Relaxed structures from a DFT study of SiHCl3 adsorbed on bare NiSi(010), in the setting Pnma, whose b is the shortest axis

They can include metastable forms and reference structures, such as a clean host or a free molecule. Learned potentials proposed many of the starting structures, and made any amorphous part.

A slab (Cl3HNi40Si41), relaxed in r2SCAN+rVV10 with the first 32 atoms held:
85
Lattice="10.1792 0 0 0 11.0949 0 0 0 28" pbc="T T F"
Si 4.181 0.468 5
Si 9.271 0.468 5
Si 1.636 2.305 5
Si 6.726 2.305 5
Ni 5.048 3.819 5
Ni 10.138 3.819 5
Ni 2.503 4.502 5
Ni 7.593 4.502 5
Si 4.181 6.016 5
Si 9.271 6.016 5
Si 1.636 7.853 5
Si 6.726 7.853 5
Ni 5.048 9.367 5
Ni 10.138 9.367 5
Ni 2.503 10.049 5
Ni 7.593 10.049 5
Ni 2.586 1.046 6.674
Ni 7.676 1.046 6.674
Ni 0.041 1.728 6.674
Ni 5.131 1.728 6.674
Si 3.453 3.242 6.674
Si 8.543 3.242 6.674
Si 0.908 5.079 6.674
Si 5.998 5.079 6.674
Ni 2.586 6.593 6.674
Ni 7.676 6.593 6.674
Ni 0.041 7.276 6.674
Ni 5.131 7.276 6.674
Si 3.453 8.79 6.674
Si 8.543 8.79 6.674
Si 0.908 10.627 6.674
Si 5.998 10.627 6.674
Si 4.165 5.847 8.194
Si 9.278 5.845 8.195
Si 1.627 8.021 8.198
Si 6.727 8.026 8.186
Si 4.194 0.571 8.433
Si 9.258 0.555 8.389
Si 1.627 2.212 8.402
Si 6.72 2.22 8.404
Ni 5.034 3.724 8.361
Ni 10.119 3.726 8.37
Ni 2.459 4.392 8.399
Ni 7.564 4.408 8.362
Ni 5.02 9.466 8.362
Ni 10.095 9.473 8.393
Ni 2.496 10.148 8.369
Ni 7.576 10.14 8.352
Ni 2.557 6.603 9.634
Ni 7.673 6.619 9.602
Ni 0.016 7.266 9.63
Ni 5.13 7.252 9.614
Si 5.971 5.156 9.905
Si 3.419 8.693 9.904
Si 0.817 5.147 9.989
Si 8.46 8.731 9.975
Ni 2.574 1.095 10.211
Ni 7.678 1.101 10.164
Ni 0.015 1.679 10.171
Si 3.591 3.31 10.174
Si 8.564 3.324 10.188
Si 6.107 10.525 10.175
Si 0.972 10.561 10.171
Ni 5.147 1.648 10.287
Si 1.597 2.797 11.465
Ni 2.519 4.907 11.463
Ni 7.535 4.954 11.501
Ni 5.014 8.915 11.487
Ni 10.121 8.966 11.49
Si 4.156 0.007 11.578
Si 9.224 0.044 11.589
Ni 5.04 4.181 11.642
Si 4.295 6.401 11.588
Si 9.333 6.435 11.569
Si 6.799 7.413 11.569
Si 1.727 7.466 11.591
Ni 2.453 9.684 11.609
Si 6.738 2.663 11.745
Ni 10.026 4.17 11.763
Ni 7.509 9.675 11.775
H 9.129 0.834 13.118
Si 7.833 1.728 13.641
Cl 6.894 10.686 13.725
Cl 9.444 3.356 13.867
Cl 7.215 2.053 15.58

A slab (Cl3HNi40Si41), relaxed in r2SCAN+rVV10 with the first 32 atoms held:
85
Lattice="10.1792 0 0 0 11.0949 0 0 0 28" pbc="T T F"
Si 4.181 0.468 5
Si 9.271 0.468 5
Si 1.636 2.305 5
Si 6.726 2.305 5
Ni 5.048 3.819 5
Ni 10.138 3.819 5
Ni 2.503 4.502 5
Ni 7.593 4.502 5
Si 4.181 6.016 5
Si 9.271 6.016 5
Si 1.636 7.853 5
Si 6.726 7.853 5
Ni 5.048 9.367 5
Ni 10.138 9.367 5
Ni 2.503 10.049 5
Ni 7.593 10.049 5
Ni 2.586 1.046 6.674
Ni 7.676 1.046 6.674
Ni 0.041 1.728 6.674
Ni 5.131 1.728 6.674
Si 3.453 3.242 6.674
Si 8.543 3.242 6.674
Si 0.908 5.079 6.674
Si 5.998 5.079 6.674
Ni 2.586 6.593 6.674
Ni 7.676 6.593 6.674
Ni 0.041 7.276 6.674
Ni 5.131 7.276 6.674
Si 3.453 8.79 6.674
Si 8.543 8.79 6.674
Si 0.908 10.627 6.674
Si 5.998 10.627 6.674
Si 4.168 5.845 8.198
Si 9.274 5.84 8.186
Si 1.645 8.022 8.193
Si 6.709 8.024 8.192
Ni 10.12 3.725 8.348
Si 4.174 0.566 8.402
Si 9.269 0.563 8.409
Si 1.622 2.219 8.395
Si 6.734 2.209 8.426
Ni 5.034 3.721 8.38
Ni 2.457 4.396 8.388
Ni 7.564 4.402 8.364
Ni 5.005 9.48 8.4
Ni 10.112 9.465 8.369
Ni 2.488 10.142 8.363
Ni 7.584 10.148 8.361
Ni 2.558 6.6 9.636
Ni 7.674 6.614 9.604
Ni 0.041 7.25 9.599
Ni 5.1 7.266 9.63
Si 5.965 5.178 9.901
Si 8.509 8.702 9.9
Si 0.835 5.127 9.973
Si 3.36 8.713 9.98
Ni 2.565 1.094 10.165
Ni 0.044 1.661 10.191
Ni 5.114 1.694 10.213
Si 3.455 3.292 10.187
Si 8.676 3.357 10.187
Si 0.967 10.541 10.182
Si 6.137 10.562 10.167
Ni 7.686 1.134 10.273
Si 4.15 11.075 11.446
Ni 2.471 4.898 11.513
Ni 7.558 4.969 11.489
Ni 10.089 8.922 11.486
Ni 5.059 8.965 11.452
Si 9.257 0.046 11.648
Si 6.7 2.788 11.559
Ni 4.978 4.172 11.581
Si 4.255 6.392 11.579
Si 9.348 6.465 11.563
Si 1.706 7.433 11.587
Si 6.813 7.44 11.581
Ni 7.564 9.657 11.643
Si 1.594 2.679 11.717
Ni 10.06 4.224 11.771
Ni 2.408 9.693 11.756
H 9.847 0.685 13.172
Si 0.94 1.569 13.718
Cl 9.481 3.299 13.766
Cl 2.019 10.656 13.84
Cl 1.301 1.882 15.72

A slab (Cl3HNi40Si41), relaxed in r2SCAN+rVV10 with the first 32 atoms held:
85
Lattice="10.1792 0 0 0 11.0949 0 0 0 28" pbc="T T F"
Si 4.181 0.468 5
Si 9.271 0.468 5
Si 1.636 2.305 5
Si 6.726 2.305 5
Ni 5.048 3.819 5
Ni 10.138 3.819 5
Ni 2.503 4.502 5
Ni 7.593 4.502 5
Si 4.181 6.016 5
Si 9.271 6.016 5
Si 1.636 7.853 5
Si 6.726 7.853 5
Ni 5.048 9.367 5
Ni 10.138 9.367 5
Ni 2.503 10.049 5
Ni 7.593 10.049 5
Ni 2.586 1.046 6.674
Ni 7.676 1.046 6.674
Ni 0.041 1.728 6.674
Ni 5.131 1.728 6.674
Si 3.453 3.242 6.674
Si 8.543 3.242 6.674
Si 0.908 5.079 6.674
Si 5.998 5.079 6.674
Ni 2.586 6.593 6.674
Ni 7.676 6.593 6.674
Ni 0.041 7.276 6.674
Ni 5.131 7.276 6.674
Si 3.453 8.79 6.674
Si 8.543 8.79 6.674
Si 0.908 10.627 6.674
Si 5.998 10.627 6.674
Si 4.191 5.849 8.187
Si 9.273 5.875 8.216
Si 1.622 8.012 8.193
Si 6.723 8.014 8.214
Ni 2.468 4.409 8.332
Si 4.16 0.565 8.4
Si 9.26 0.566 8.425
Si 1.623 2.217 8.414
Si 6.716 2.22 8.411
Ni 5.032 3.729 8.374
Ni 10.113 3.732 8.371
Ni 7.568 4.416 8.358
Ni 5.005 9.475 8.401
Ni 10.108 9.46 8.368
Ni 2.488 10.137 8.36
Ni 7.577 10.14 8.387
Ni 2.579 6.588 9.585
Ni 5.108 7.259 9.637
Ni 7.679 6.622 9.673
Ni 0.044 7.26 9.693
Si 0.887 5.134 9.921
Si 5.976 5.168 9.92
Si 3.355 8.703 9.962
Si 8.529 8.719 9.951
Ni 2.557 1.132 10.24
Ni 7.617 1.097 10.224
Ni 0.014 1.673 10.244
Ni 5.073 1.695 10.193
Si 3.47 3.345 10.154
Si 8.579 3.315 10.173
Si 1.014 10.548 10.151
Si 6.006 10.575 10.19
Ni 7.552 4.916 11.53
Ni 2.47 4.958 11.541
Si 1.709 7.345 11.539
Ni 0.007 8.994 11.543
Ni 4.972 8.952 11.492
Si 4.083 0.038 11.631
Si 9.207 0.046 11.575
Si 6.667 2.746 11.614
Ni 4.973 4.173 11.593
Ni 10.075 4.153 11.616
Si 4.303 6.394 11.601
Si 9.363 6.358 11.626
Si 6.793 7.493 11.605
Ni 7.511 9.718 11.61
Si 1.606 2.747 11.66
Ni 2.43 9.611 11.895
H 1.048 9.6 12.683
Cl 4.513 0.749 13.784
Si 2.759 10.373 13.922
Cl 1.392 0.555 14.789
Cl 3.406 9.117 15.403

A slab (Cl3HNi40Si41), relaxed in r2SCAN+rVV10 with the first 32 atoms held:
85
Lattice="10.1792 0 0 0 11.0949 0 0 0 28" pbc="T T F"
Si 4.181 0.468 5
Si 9.271 0.468 5
Si 1.636 2.305 5
Si 6.726 2.305 5
Ni 5.048 3.819 5
Ni 10.138 3.819 5
Ni 2.503 4.502 5
Ni 7.593 4.502 5
Si 4.181 6.016 5
Si 9.271 6.016 5
Si 1.636 7.853 5
Si 6.726 7.853 5
Ni 5.048 9.367 5
Ni 10.138 9.367 5
Ni 2.503 10.049 5
Ni 7.593 10.049 5
Ni 2.586 1.046 6.674
Ni 7.676 1.046 6.674
Ni 0.041 1.728 6.674
Ni 5.131 1.728 6.674
Si 3.453 3.242 6.674
Si 8.543 3.242 6.674
Si 0.908 5.079 6.674
Si 5.998 5.079 6.674
Ni 2.586 6.593 6.674
Ni 7.676 6.593 6.674
Ni 0.041 7.276 6.674
Ni 5.131 7.276 6.674
Si 3.453 8.79 6.674
Si 8.543 8.79 6.674
Si 0.908 10.627 6.674
Si 5.998 10.627 6.674
Si 4.181 5.828 8.183
Si 9.255 5.827 8.183
Si 1.632 8.042 8.183
Si 6.723 8.033 8.177
Si 4.173 0.574 8.425
Si 9.256 0.567 8.404
Si 1.636 2.205 8.412
Si 6.714 2.191 8.424
Ni 5.031 3.713 8.358
Ni 10.121 3.716 8.374
Ni 2.476 4.387 8.385
Ni 7.543 4.379 8.389
Ni 5.012 9.47 8.35
Ni 10.101 9.486 8.387
Ni 2.481 10.159 8.385
Ni 7.574 10.152 8.375
Ni 2.583 6.618 9.59
Ni 7.647 6.603 9.588
Ni 0.031 7.256 9.582
Ni 5.123 7.252 9.584
Si 0.874 5.181 9.897
Si 3.425 8.707 9.9
Si 8.498 8.686 9.902
Si 5.926 5.135 9.957
Ni 2.554 1.11 10.243
Ni 7.664 1.078 10.239
Ni 0.011 1.691 10.181
Ni 5.116 1.651 10.245
Si 8.553 3.292 10.192
Si 3.623 3.369 10.229
Si 6.062 10.537 10.172
Si 0.918 10.584 10.214
Si 1.598 2.817 11.503
Ni 7.565 4.948 11.482
Ni 2.478 4.978 11.481
Ni 5.027 8.904 11.488
Ni 10.085 8.915 11.479
Ni 10.059 4.209 11.586
Si 9.345 6.44 11.562
Si 4.247 6.496 11.563
Si 1.702 7.445 11.558
Si 6.82 7.407 11.586
Ni 7.527 9.642 11.613
Ni 2.432 9.669 11.598
Si 4.136 11.091 11.579
Si 9.211 0.056 11.715
Si 6.696 2.698 11.672
Ni 5 4.289 11.793
Cl 9.589 0.803 13.648
Si 6.521 2.351 13.954
Cl 4.756 3.549 14.12
Cl 5.989 0.463 14.581
H 7.451 2.914 14.953

A slab (Cl3HNi40Si41), relaxed in rev-vdW-DF2 with the first 32 atoms held:
85
Lattice="10.2708 0 0 0 11.1947 0 0 0 28.252" pbc="T T F"
Si 4.219 0.472 5.045
Si 9.354 0.472 5.045
Si 1.651 2.326 5.045
Si 6.787 2.326 5.045
Ni 5.093 3.853 5.045
Ni 10.229 3.853 5.045
Ni 2.526 4.543 5.045
Ni 7.661 4.543 5.045
Si 4.219 6.07 5.045
Si 9.354 6.07 5.045
Si 1.651 7.924 5.045
Si 6.787 7.924 5.045
Ni 5.093 9.451 5.045
Ni 10.229 9.451 5.045
Ni 2.526 10.139 5.045
Ni 7.661 10.139 5.045
Ni 2.609 1.055 6.734
Ni 7.745 1.055 6.734
Ni 0.041 1.744 6.734
Ni 5.177 1.744 6.734
Si 3.484 3.271 6.734
Si 8.62 3.271 6.734
Si 0.916 5.125 6.734
Si 6.052 5.125 6.734
Ni 2.609 6.652 6.734
Ni 7.745 6.652 6.734
Ni 0.041 7.341 6.734
Ni 5.177 7.341 6.734
Si 3.484 8.869 6.734
Si 8.62 8.869 6.734
Si 0.916 10.723 6.734
Si 6.052 10.723 6.734
Si 4.189 5.925 8.282
Si 9.355 5.916 8.281
Si 1.633 8.069 8.289
Si 6.774 8.079 8.27
Ni 5.075 3.769 8.427
Ni 10.209 3.77 8.435
Ni 7.634 4.451 8.43
Ni 5.065 9.546 8.429
Ni 2.518 10.228 8.431
Ni 7.642 10.221 8.421
Si 4.218 0.572 8.502
Si 9.328 0.557 8.459
Si 1.629 2.237 8.473
Si 6.764 2.243 8.473
Ni 2.481 4.441 8.462
Ni 10.188 9.552 8.462
Ni 7.74 6.68 9.714
Ni 5.172 7.315 9.738
Ni 2.579 6.668 9.773
Ni 0.017 7.326 9.756
Si 6.032 5.193 9.983
Si 3.462 8.788 9.99
Si 0.843 5.175 10.074
Si 8.549 8.817 10.056
Ni 7.744 1.111 10.239
Ni 0.016 1.698 10.246
Si 3.606 3.329 10.237
Si 6.153 10.627 10.247
Si 0.985 10.661 10.238
Ni 2.6 1.101 10.283
Si 8.647 3.353 10.264
Ni 5.191 1.667 10.363
Si 1.621 2.761 11.614
Ni 2.541 4.891 11.572
Ni 7.599 4.973 11.602
Ni 5.059 9.038 11.593
Ni 10.213 9.09 11.592
Si 4.2 0.052 11.711
Si 9.306 0.069 11.681
Ni 5.083 4.183 11.72
Si 4.328 6.403 11.708
Si 9.426 6.435 11.689
Si 6.857 7.519 11.681
Si 1.748 7.601 11.722
Ni 2.485 9.817 11.697
Si 6.795 2.674 11.827
Ni 10.128 4.17 11.85
Ni 7.58 9.785 11.861
H 9.195 0.848 13.229
Si 7.894 1.753 13.739
Cl 6.929 10.793 13.811
Cl 9.52 3.388 13.973
Cl 7.261 2.078 15.691

A slab (Cl3HNi40Si41), relaxed in vdW-DF2 with the first 32 atoms held:
85
Lattice="10.5823 0 0 0 11.5342 0 0 0 29.1088" pbc="T T F"
Si 4.347 0.486 5.198
Si 9.638 0.486 5.198
Si 1.701 2.396 5.198
Si 6.992 2.396 5.198
Ni 5.248 3.97 5.198
Ni 10.54 3.97 5.198
Ni 2.602 4.68 5.198
Ni 7.894 4.68 5.198
Si 4.347 6.254 5.198
Si 9.638 6.254 5.198
Si 1.701 8.164 5.198
Si 6.992 8.164 5.198
Ni 5.248 9.738 5.198
Ni 10.54 9.738 5.198
Ni 2.602 10.447 5.198
Ni 7.894 10.447 5.198
Ni 2.688 1.087 6.938
Ni 7.98 1.087 6.938
Ni 0.043 1.796 6.938
Ni 5.334 1.796 6.938
Si 3.59 3.37 6.938
Si 8.881 3.37 6.938
Si 0.944 5.28 6.938
Si 6.236 5.28 6.938
Ni 2.688 6.854 6.938
Ni 7.98 6.854 6.938
Ni 0.043 7.564 6.938
Ni 5.334 7.564 6.938
Si 3.59 9.138 6.938
Si 8.881 9.138 6.938
Si 0.944 11.048 6.938
Si 6.236 11.048 6.938
Si 9.591 0.479 8.643
Si 1.679 2.41 8.641
Si 4.31 6.211 8.613
Si 9.602 6.201 8.624
Si 1.663 8.216 8.626
Si 6.958 8.207 8.617
Si 4.334 0.491 8.675
Si 6.966 2.377 8.684
Ni 5.257 3.972 8.655
Ni 10.545 3.983 8.655
Ni 2.604 4.641 8.652
Ni 7.894 4.617 8.7
Ni 5.249 9.783 8.656
Ni 10.537 9.794 8.705
Ni 2.611 10.444 8.655
Ni 7.894 10.437 8.662
Ni 0.034 1.758 10.346
Si 6.21 5.349 10.339
Ni 2.66 6.911 10.315
Ni 7.934 6.887 10.307
Ni 0.004 7.509 10.317
Ni 5.293 7.527 10.293
Si 3.596 9.09 10.348
Ni 2.674 1.143 10.396
Si 3.638 3.327 10.396
Si 8.904 3.292 10.437
Si 0.967 5.343 10.355
Si 8.852 9.059 10.361
Si 0.96 11.13 10.438
Si 6.283 11.073 10.415
Ni 7.974 1.128 10.5
Ni 5.325 1.726 10.489
Ni 7.834 4.699 11.83
Ni 10.502 9.69 11.815
Ni 10.527 4.042 11.891
Ni 5.209 4.074 11.906
Ni 2.611 4.718 11.869
Ni 5.218 9.706 11.878
Ni 2.572 10.379 11.906
Si 1.697 2.591 12.016
Si 9.597 6.162 12.012
Si 1.68 8.236 12.027
Ni 7.851 10.327 11.95
Si 4.302 0.313 12.068
Si 9.622 0.307 12.078
Si 6.943 2.54 12.138
Si 4.348 6.227 12.077
Si 6.947 8.183 12.064
H 9.929 0.972 13.377
Si 7.033 1.94 14.45
Cl 7.212 11.409 14.885
Cl 5.24 2.573 15.345
Cl 8.591 2.909 15.456

A slab (Cl3HNi40Si41), relaxed in rev-vdW-DF2 with the first 32 atoms held:
85
Lattice="10.2708 0 0 0 11.1947 0 0 0 28.252" pbc="T T F"
Si 4.219 0.472 5.045
Si 9.354 0.472 5.045
Si 1.651 2.326 5.045
Si 6.787 2.326 5.045
Ni 5.093 3.853 5.045
Ni 10.229 3.853 5.045
Ni 2.526 4.543 5.045
Ni 7.661 4.543 5.045
Si 4.219 6.07 5.045
Si 9.354 6.07 5.045
Si 1.651 7.924 5.045
Si 6.787 7.924 5.045
Ni 5.093 9.451 5.045
Ni 10.229 9.451 5.045
Ni 2.526 10.139 5.045
Ni 7.661 10.139 5.045
Ni 2.609 1.055 6.734
Ni 7.745 1.055 6.734
Ni 0.041 1.744 6.734
Ni 5.177 1.744 6.734
Si 3.484 3.271 6.734
Si 8.62 3.271 6.734
Si 0.916 5.125 6.734
Si 6.052 5.125 6.734
Ni 2.609 6.652 6.734
Ni 7.745 6.652 6.734
Ni 0.041 7.341 6.734
Ni 5.177 7.341 6.734
Si 3.484 8.869 6.734
Si 8.62 8.869 6.734
Si 0.916 10.723 6.734
Si 6.052 10.723 6.734
Si 4.207 5.896 8.263
Si 9.328 5.893 8.265
Si 1.636 8.1 8.264
Si 6.774 8.091 8.259
Ni 5.071 3.754 8.427
Ni 10.21 3.756 8.44
Ni 5.057 9.555 8.418
Ni 7.639 10.237 8.446
Si 4.194 0.581 8.499
Si 9.324 0.572 8.474
Si 1.638 2.225 8.486
Si 6.758 2.211 8.495
Ni 2.498 4.429 8.45
Ni 7.611 4.418 8.461
Ni 10.193 9.572 8.459
Ni 2.5 10.245 8.452
Ni 2.604 6.684 9.7
Ni 7.714 6.667 9.699
Ni 0.032 7.314 9.694
Ni 5.166 7.313 9.689
Si 0.895 5.215 9.978
Si 5.991 5.174 10.036
Si 3.469 8.797 9.98
Si 8.588 8.771 9.982
Ni 2.576 1.118 10.327
Ni 7.728 1.085 10.315
Ni 0.011 1.707 10.258
Ni 5.156 1.67 10.332
Si 8.638 3.322 10.273
Si 3.636 3.393 10.304
Si 6.107 10.631 10.253
Si 0.932 10.677 10.296
Si 1.61 2.808 11.639
Ni 2.498 5.001 11.59
Ni 7.635 4.973 11.589
Ni 5.072 8.997 11.598
Ni 10.177 9.012 11.588
Si 4.174 0.023 11.707
Ni 10.16 4.228 11.68
Si 4.297 6.519 11.681
Si 9.441 6.463 11.687
Si 1.732 7.547 11.683
Si 6.896 7.508 11.711
Ni 7.598 9.747 11.698
Ni 2.463 9.776 11.691
Si 9.288 0.073 11.803
Si 6.754 2.707 11.76
Ni 5.047 4.298 11.872
Cl 9.669 0.84 13.748
Si 6.58 2.335 14.052
Cl 4.788 3.531 14.21
Cl 6.034 0.429 14.672
H 7.497 2.902 15.076

A slab (Cl3HNi40Si41), relaxed in vdW-DF2 with the first 32 atoms held:
85
Lattice="10.5823 0 0 0 11.5342 0 0 0 29.1088" pbc="T T F"
Si 4.347 0.486 5.198
Si 9.638 0.486 5.198
Si 1.701 2.396 5.198
Si 6.992 2.396 5.198
Ni 5.248 3.97 5.198
Ni 10.54 3.97 5.198
Ni 2.602 4.68 5.198
Ni 7.894 4.68 5.198
Si 4.347 6.254 5.198
Si 9.638 6.254 5.198
Si 1.701 8.164 5.198
Si 6.992 8.164 5.198
Ni 5.248 9.738 5.198
Ni 10.54 9.738 5.198
Ni 2.602 10.447 5.198
Ni 7.894 10.447 5.198
Ni 2.688 1.087 6.938
Ni 7.98 1.087 6.938
Ni 0.043 1.796 6.938
Ni 5.334 1.796 6.938
Si 3.59 3.37 6.938
Si 8.881 3.37 6.938
Si 0.944 5.28 6.938
Si 6.236 5.28 6.938
Ni 2.688 6.854 6.938
Ni 7.98 6.854 6.938
Ni 0.043 7.564 6.938
Ni 5.334 7.564 6.938
Si 3.59 9.138 6.938
Si 8.881 9.138 6.938
Si 0.944 11.048 6.938
Si 6.236 11.048 6.938
Si 1.673 2.403 8.645
Ni 5.258 3.968 8.649
Si 4.315 6.202 8.609
Si 9.6 6.197 8.619
Si 1.663 8.224 8.615
Si 6.959 8.211 8.613
Si 4.333 0.499 8.681
Si 9.59 0.49 8.658
Si 6.967 2.37 8.692
Ni 10.544 3.977 8.653
Ni 2.603 4.635 8.662
Ni 7.893 4.611 8.702
Ni 5.251 9.787 8.654
Ni 10.537 9.798 8.7
Ni 7.896 10.442 8.671
Ni 2.612 10.451 8.651
Si 6.205 5.341 10.346
Si 0.956 5.353 10.342
Ni 2.659 6.912 10.285
Ni 7.932 6.881 10.294
Ni 0.008 7.508 10.303
Ni 5.297 7.525 10.277
Si 8.859 9.046 10.35
Si 3.598 9.087 10.337
Ni 2.671 1.151 10.409
Ni 0.024 1.745 10.395
Si 3.669 3.348 10.409
Si 8.899 3.299 10.441
Si 0.983 11.111 10.435
Si 6.273 11.078 10.418
Ni 7.968 1.137 10.535
Ni 5.329 1.736 10.503
Ni 7.836 4.708 11.838
Ni 10.513 9.669 11.812
Ni 10.516 4.066 11.888
Ni 2.609 4.754 11.854
Ni 5.221 9.69 11.876
Ni 7.851 10.32 11.92
Ni 2.582 10.356 11.914
Si 1.702 2.636 11.971
Ni 5.201 4.115 11.955
Si 9.591 6.189 12.024
Si 1.698 8.21 12.036
Si 4.302 0.299 12.058
Si 9.619 0.267 12.087
Si 4.337 6.282 12.077
Si 6.966 8.177 12.069
Si 6.931 2.555 12.168
Cl 10.074 1.031 14.058
Si 6.785 2.083 14.504
Cl 4.917 2.972 15.008
Cl 6.663 0.057 15.069
H 7.77 2.725 15.394
